Relaxed point defects in Co2FeSi3 (P212121)

Each is one defect in a periodic cell, named by the atoms that it adds and removes. Nearby atoms may have rearranged, and its site needn't be the most stable one. Unless it was free, the lattice is the bulk crystal's, which may come from another functional.

Cu in place of one Fe atom (Co32CuFe15Si48, net moment 30.5 μB), relaxed in r2SCAN:
96
Lattice="0 0 -8.8307 0 8.8291 4.4153 13.2391 0 0" pbc="T T T"
Co 0.611 0.633 -8.215
Co 9.455 0.615 -8.234
Cu 5.079 0.661 -8.16
Si 2.838 0.697 -7.317
Si 7.39 0.687 -7.281
Si 11.727 0.709 -7.321
Co 12.623 2.836 -7.252
Co 3.827 2.796 -7.223
Fe 8.217 2.829 -7.237
Fe 1.587 3.795 -6.009
Co 6.007 3.792 -5.987
Co 10.422 3.802 -6.015
Si 0.683 1.524 -5.918
Si 5.112 1.539 -5.851
Si 9.537 1.522 -5.932
Si 3.703 3.728 -5.104
Si 8.141 3.706 -5.105
Si 12.552 3.731 -5.122
Co 2.823 1.585 -5.024
Co 7.251 1.579 -5.027
Fe 11.651 1.597 -5.037
Co 2.817 5.998 -5.029
Co 7.245 5.984 -5.044
Fe 11.649 6.011 -5.039
Co 0.617 0.627 -3.793
Fe 5.03 0.596 -3.789
Co 9.438 0.613 -3.805
Co 0.618 5.043 -3.794
Fe 5.024 5.018 -3.791
Co 9.443 5.031 -3.807
Si 1.511 2.915 -3.722
Si 5.938 2.895 -3.704
Si 10.335 2.899 -3.729
Si 5.925 7.24 -3.71
Si 1.506 7.327 -3.73
Si 10.335 7.313 -3.734
Si 2.901 0.679 -2.896
Si 7.308 0.674 -2.884
Si 11.725 0.709 -2.904
Si 2.899 5.111 -2.889
Si 7.312 5.093 -2.904
Si 11.727 5.124 -2.906
Co 3.779 7.253 -2.856
Co 3.789 2.822 -2.824
Fe 8.206 2.816 -2.827
Co 12.62 2.838 -2.833
Fe 8.208 7.237 -2.834
Co 12.618 7.25 -2.833
Si 5.108 1.491 -1.572
Fe 1.591 3.802 -1.585
Co 5.991 3.787 -1.576
Co 10.417 3.801 -1.603
Fe 1.582 8.212 -1.586
Co 6.005 8.228 -1.605
Co 10.415 8.216 -1.602
Si 0.693 1.525 -1.512
Si 9.52 1.516 -1.524
Si 0.689 5.934 -1.508
Si 5.093 5.931 -1.516
Si 9.524 5.932 -1.526
Si 3.711 3.707 -0.676
Si 8.139 3.705 -0.7
Si 12.549 3.729 -0.704
Si 3.722 8.129 -0.706
Si 8.127 8.115 -0.688
Si 12.544 8.143 -0.703
Co 2.842 1.558 -0.627
Co 7.215 1.585 -0.592
Fe 11.648 1.597 -0.625
Co 2.822 6.005 -0.607
Co 7.235 5.988 -0.629
Fe 11.647 6.011 -0.622
Co 0.62 5.04 0.621
Fe 5.02 5.038 0.617
Co 9.442 5.03 0.605
Si 1.527 2.91 0.684
Si 10.342 2.905 0.684
Si 5.971 2.973 0.707
Si 1.508 7.325 0.693
Si 5.931 7.303 0.698
Si 10.333 7.314 0.684
Si 2.901 5.097 1.519
Si 7.314 5.11 1.509
Si 11.728 5.122 1.508
Co 3.79 7.231 1.591
Fe 8.209 7.237 1.589
Co 12.615 7.251 1.58
Fe 1.582 8.211 2.824
Co 10.414 8.216 2.813
Si 0.687 5.933 2.904
Si 5.098 5.916 2.906
Si 9.528 5.932 2.891
Co 5.963 8.177 2.854
Si 3.708 8.129 3.726
Si 8.115 8.132 3.718
Si 12.544 8.144 3.709

Cu in place of one Co atom (Co31CuFe16Si48, net moment 27.4 μB), relaxed in r2SCAN:
96
Lattice="0 0 -8.8307 0 8.8291 4.4153 13.2391 0 0" pbc="T T T"
Fe 5.04 0.615 -8.212
Co 9.438 0.616 -8.229
Cu 0.678 0.683 -8.158
Si 2.968 0.698 -7.264
Si 7.312 0.684 -7.326
Si 11.683 0.701 -7.332
Co 3.81 2.839 -7.238
Fe 8.214 2.817 -7.248
Co 12.651 2.829 -7.233
Fe 1.597 3.807 -5.995
Co 6.006 3.786 -5.997
Co 10.409 3.795 -6.019
Si 5.112 1.509 -5.918
Si 9.524 1.517 -5.936
Si 0.705 1.544 -5.843
Si 3.723 3.72 -5.098
Si 8.137 3.704 -5.114
Si 12.541 3.734 -5.123
Co 2.863 1.607 -5.016
Co 7.24 1.579 -5.039
Fe 11.654 1.586 -5.037
Co 2.833 6.002 -5.027
Co 7.239 5.991 -5.04
Fe 11.65 6.004 -5.045
Co 0.607 0.631 -3.753
Fe 5.031 0.608 -3.79
Co 9.441 0.613 -3.809
Co 0.62 5.037 -3.793
Fe 5.031 5.023 -3.792
Co 9.444 5.027 -3.808
Si 1.519 2.909 -3.712
Si 5.928 2.889 -3.708
Si 10.337 2.898 -3.733
Si 1.5 7.281 -3.725
Si 5.933 7.308 -3.715
Si 10.335 7.31 -3.737
Si 2.898 0.696 -2.88
Si 7.31 0.684 -2.909
Si 11.726 0.703 -2.9
Si 2.91 5.114 -2.884
Si 7.313 5.098 -2.911
Si 11.727 5.124 -2.901
Co 12.59 7.25 -2.861
Co 3.794 2.823 -2.803
Fe 8.213 2.816 -2.83
Co 12.611 2.855 -2.835
Co 3.811 7.244 -2.827
Fe 8.211 7.23 -2.831
Si 0.684 1.507 -1.555
Fe 1.584 3.811 -1.587
Co 6.005 3.787 -1.582
Co 10.42 3.8 -1.597
Fe 1.583 8.224 -1.612
Co 6.003 8.203 -1.582
Co 10.411 8.21 -1.596
Si 5.102 1.499 -1.509
Si 9.532 1.517 -1.527
Si 5.107 5.918 -1.512
Si 9.528 5.929 -1.523
Si 0.683 5.959 -1.511
Si 3.719 3.728 -0.687
Si 8.136 3.703 -0.698
Si 12.55 3.715 -0.69
Si 3.708 8.14 -0.685
Si 8.132 8.118 -0.698
Si 12.571 8.143 -0.721
Co 2.815 1.608 -0.581
Co 7.24 1.578 -0.626
Fe 11.655 1.572 -0.634
Co 2.825 6.008 -0.602
Co 7.238 5.992 -0.625
Fe 11.652 6.012 -0.619
Fe 5.035 5.032 0.62
Co 9.444 5.025 0.604
Co 0.612 5.061 0.62
Si 5.939 2.898 0.7
Si 10.351 2.897 0.682
Si 1.543 2.987 0.694
Si 1.508 7.337 0.687
Si 5.929 7.308 0.702
Si 10.339 7.313 0.684
Si 2.91 5.12 1.528
Si 7.314 5.098 1.503
Si 11.725 5.117 1.512
Co 3.8 7.244 1.607
Fe 8.21 7.231 1.584
Co 12.615 7.241 1.575
Fe 1.575 8.194 2.834
Co 6 8.202 2.833
Co 10.413 8.21 2.814
Si 0.69 5.943 2.907
Si 5.112 5.915 2.905
Si 9.526 5.927 2.889
Si 8.132 8.118 3.715
Si 12.559 8.147 3.713
Si 3.699 8.151 3.734

Cu in place of one Si atom (Co32CuFe16Si47, net moment 28.9 μB), relaxed in r2SCAN:
96
Lattice="0 0 -8.8307 0 8.8291 4.4153 13.2391 0 0" pbc="T T T"
Co 0.616 0.632 -8.205
Fe 5.018 0.603 -8.219
Co 9.447 0.609 -8.226
Si 2.903 0.689 -7.314
Si 7.309 0.667 -7.324
Si 11.715 0.722 -7.31
Fe 8.179 2.795 -7.326
Co 3.778 2.81 -7.249
Co 12.637 2.836 -7.249
Fe 1.592 3.809 -6.001
Co 5.913 3.76 -6.03
Co 10.488 3.81 -6.039
Si 0.687 1.527 -5.916
Si 5.111 1.496 -5.934
Si 9.472 1.593 -5.901
Si 9.489 5.865 -5.892
Co 7.217 1.484 -5.059
Si 3.719 3.717 -5.111
Cu 8.146 3.734 -5.095
Si 12.556 3.733 -5.111
Co 2.817 1.593 -5.024
Fe 11.64 1.609 -5.029
Co 2.818 6.012 -5.024
Fe 11.666 6.028 -5.039
Co 7.213 6.064 -5.027
Co 0.616 0.635 -3.789
Fe 5.021 0.596 -3.803
Co 9.444 0.608 -3.8
Si 6 2.914 -3.77
Si 10.273 2.94 -3.766
Co 0.621 5.049 -3.784
Fe 5.026 5.027 -3.801
Si 1.516 2.919 -3.718
Co 9.526 5.106 -3.723
Si 1.51 7.335 -3.718
Si 5.921 7.31 -3.705
Si 10.336 7.319 -3.715
Si 7.352 5.062 -2.968
Si 2.911 0.695 -2.897
Si 7.312 0.684 -2.914
Si 11.714 0.723 -2.905
Si 2.912 5.103 -2.899
Si 11.726 5.134 -2.897
Co 3.816 2.82 -2.831
Fe 8.222 2.788 -2.764
Co 12.624 2.84 -2.832
Co 3.791 7.231 -2.815
Fe 8.202 7.241 -2.81
Co 12.625 7.263 -2.823
Fe 1.596 3.807 -1.59
Co 6.005 3.782 -1.605
Co 10.431 3.797 -1.587
Fe 1.588 8.224 -1.586
Co 5.985 8.176 -1.583
Co 10.405 8.244 -1.59
Si 0.689 1.526 -1.506
Si 5.114 1.497 -1.527
Si 9.537 1.508 -1.51
Si 0.691 5.941 -1.504
Si 5.124 5.903 -1.52
Si 9.526 5.932 -1.512
Si 3.724 3.716 -0.703
Si 8.122 3.696 -0.689
Si 12.548 3.733 -0.703
Si 3.714 8.131 -0.689
Si 8.124 8.108 -0.684
Si 12.534 8.162 -0.699
Co 7.224 1.547 -0.631
Co 2.82 1.594 -0.616
Fe 11.656 1.599 -0.616
Co 2.819 6.009 -0.609
Co 7.24 5.973 -0.602
Fe 11.653 6.024 -0.614
Co 0.619 5.048 0.623
Fe 5.02 5.017 0.607
Co 9.446 5.023 0.605
Si 1.516 2.92 0.693
Si 5.93 2.884 0.692
Si 10.33 2.899 0.693
Si 1.512 7.336 0.696
Si 5.931 7.29 0.704
Si 10.325 7.311 0.695
Si 2.907 5.103 1.516
Si 11.732 5.142 1.51
Si 7.337 5.055 1.578
Co 3.793 7.227 1.6
Fe 8.216 7.215 1.6
Co 12.626 7.264 1.583
Fe 1.591 8.224 2.826
Co 5.996 8.2 2.818
Co 10.418 8.213 2.815
Si 0.688 5.942 2.914
Si 5.118 5.902 2.897
Si 3.716 8.133 3.721
Si 8.134 8.126 3.717
Si 12.543 8.153 3.714
